Relaxed crystal structures

Gd2SiO5 (C2/c), relaxed in r2SCAN:
{"group": "C2/c", "cell": {"a": 14.57, "b": 6.812, "c": 10.578, "beta": 122.15}, "sites": [["Gd", "8f", 0.5368, 0.754, 0.4641], ["Gd", "8f", 0.1422, 0.3748, 0.8338], ["Si", "8f", 0.3193, 0.5898, 0.1912], ["O", "8f", 0.4091, 0.4968, 0.3536], ["O", "8f", 0.3814, 0.7861, 0.1826], ["O", "8f", 0.2048, 0.6433, 0.1729], ["O", "8f", 0.3013, 0.4366, 0.0614], ["O", "8f", 0.0181, 0.4053, 0.8978]]}

Gd2AsO5 (P-1), relaxed in r2SCAN:
{"group": "P-1", "cell": {"a": 12.236, "b": 5.58, "c": 7.272, "alpha": 78.08, "beta": 92.75, "gamma": 79.77}, "sites": [["Gd", "2i", 0.641, 0.082, 0.1319], ["Gd", "2i", 0.8839, 0.4544, 0.1588], ["Gd", "2i", 0.1269, 0.9589, 0.1371], ["Gd", "2i", 0.3488, 0.3045, 0.2311], ["As", "2i", 0.8575, 0.8425, 0.4878], ["As", "2i", 0.4917, 0.6842, 0.3395], ["O", "2i", -0.0033, 0.2689, -0.0465], ["O", "2i", 0.2434, 0.2028, -0.0091], ["O", "2i", 0.2585, 0.6646, 0.0578], ["O", "2i", 0.9676, 0.8351, 0.6396], ["O", "2i", 0.7567, 0.9564, 0.6194], ["O", "2i", 0.8294, 0.0557, 0.2796], ["O", "2i", 0.8557, 0.5562, 0.4539], ["O", "2i", 0.5276, 0.4484, 0.2058], ["O", "2i", 0.4551, 0.9614, 0.1524], ["O", "2i", 0.6135, 0.7716, 0.4151]]}

Gd2ICl5 (Amm2), relaxed in r2SCAN:
{"group": "Amm2", "cell": {"a": 8.634, "b": 3.942, "c": 13.466}, "sites": [["Gd", "2a", 0, 0, 0.245], ["Gd", "2b", 0.5, 0, 0.7649], ["I", "2a", 0, 0, 0.5716], ["Cl", "2b", 0.5, 0, 0.4024], ["Cl", "4c", 0.3209, 0, 0.1675], ["Cl", "4c", 0.1812, 0, 0.8399]]}
